Relaxed crystal structures

CdIn2SiAs4 (I-42m), relaxed in HSE06+D3:
{"group": "I-42m", "cell": {"a": 5.933, "c": 11.414}, "sites": [["Cd", "2a", 0, 0, 0], ["In", "4d", 0, 0.5, 0.25], ["Si", "2b", 0, 0, 0.5], ["As", "8i", 0.2293, 0.2293, 0.3836]]}

NaZn2InTe4 (I-42m), relaxed in HSE06+D3:
{"group": "I-42m", "cell": {"a": 6.313, "c": 12.597}, "sites": [["Na", "2a", 0, 0, 0], ["Zn", "4d", 0, 0.5, 0.25], ["In", "2b", 0, 0, 0.5], ["Te", "8i", 0.2421, 0.2421, 0.3628]]}

CuMg2InS4 (I-42m), relaxed in HSE06+D3:
{"group": "I-42m", "cell": {"a": 5.551, "c": 11.03}, "sites": [["Cu", "2a", 0, 0, 0], ["Mg", "4d", 0, 0.5, 0.25], ["In", "2b", 0, 0, 0.5], ["S", "8i", 0.2403, 0.2403, 0.1233]]}

LiCd2InTe4 (I-42m), relaxed in HSE06+D3:
{"group": "I-42m", "cell": {"a": 6.371, "c": 12.648}, "sites": [["Li", "2a", 0, 0, 0], ["Cd", "4d", 0, 0.5, 0.25], ["In", "2b", 0, 0, 0.5], ["Te", "8i", 0.2429, 0.2429, 0.1199]]}

LiMg2InTe4 (I-42m), relaxed in HSE06+D3:
{"group": "I-42m", "cell": {"a": 6.352, "c": 12.54}, "sites": [["Li", "2a", 0, 0, 0], ["Mg", "4d", 0, 0.5, 0.25], ["In", "2b", 0, 0, 0.5], ["Te", "8i", 0.2445, 0.2445, 0.1235]]}

ZnIn2SnP4 (I-42m), relaxed in HSE06+D3:
{"group": "I-42m", "cell": {"a": 5.711, "c": 11.436}, "sites": [["Zn", "2a", 0, 0, 0], ["In", "4d", 0, 0.5, 0.25], ["Sn", "2b", 0, 0, 0.5], ["P", "8i", 0.2412, 0.2412, 0.1192]]}

LiZn2InS4 (I-42m), relaxed in HSE06+D3:
{"group": "I-42m", "cell": {"a": 5.44, "c": 10.959}, "sites": [["Li", "2a", 0, 0, 0], ["Zn", "4d", 0, 0.5, 0.25], ["In", "2b", 0, 0, 0.5], ["S", "8i", 0.2415, 0.2415, 0.1298]]}

LiZn2InTe4 (I-42m), relaxed in HSE06+D3:
{"group": "I-42m", "cell": {"a": 6.133, "c": 12.334}, "sites": [["Li", "2a", 0, 0, 0], ["Zn", "4d", 0, 0.5, 0.25], ["In", "2b", 0, 0, 0.5], ["Te", "8i", 0.2404, 0.2404, 0.1296]]}
